Relaxed surfaces of CsNi3In5 (P6/mmm)

Miller indices refer to the conventional cell with roughly a = 5.2 Å, c = 9.6 Å. A slab's termination, or an adsorbate's site, needn't be the most stable one. Unless it was free, the lattice is the bulk crystal's, which may come from another functional.

A (0001) slab (4 Cs, 20 In and 12 Ni atoms), relaxed in r2SCAN+rVV10:
36
Lattice="5.132 0 0 0 8.8888 0 0 0 36.473" pbc="T T F"
Cs 0 0 8.532
In 2.566 1.506 11.016
In 0 2.985 11.021
In 0 5.904 11.021
In 2.566 7.383 11.016
In 0 0 13.236
Ni 2.566 0 13.209
Ni 1.285 2.219 13.216
Ni 3.847 2.219 13.216
Ni 0 4.444 13.222
In 2.566 4.444 13.233
Ni 1.285 6.669 13.216
Ni 3.847 6.669 13.216
In 2.566 1.476 15.422
In 0 2.956 15.416
In 0 5.932 15.416
In 2.566 7.413 15.422
Cs 0 0 18.239
Cs 2.566 4.444 18.233
In 2.566 1.488 21.057
In 0 2.968 21.051
In 0 5.92 21.051
In 2.566 7.401 21.057
In 0 0 23.24
In 2.566 4.444 23.237
Ni 2.566 0 23.251
Ni 1.281 2.225 23.257
Ni 3.851 2.225 23.257
Ni 0 4.444 23.264
Ni 1.281 6.664 23.257
Ni 3.851 6.664 23.257
In 2.566 1.46 25.452
In 0 2.938 25.457
In 0 5.95 25.457
In 2.566 7.429 25.452
Cs 2.566 4.444 27.941
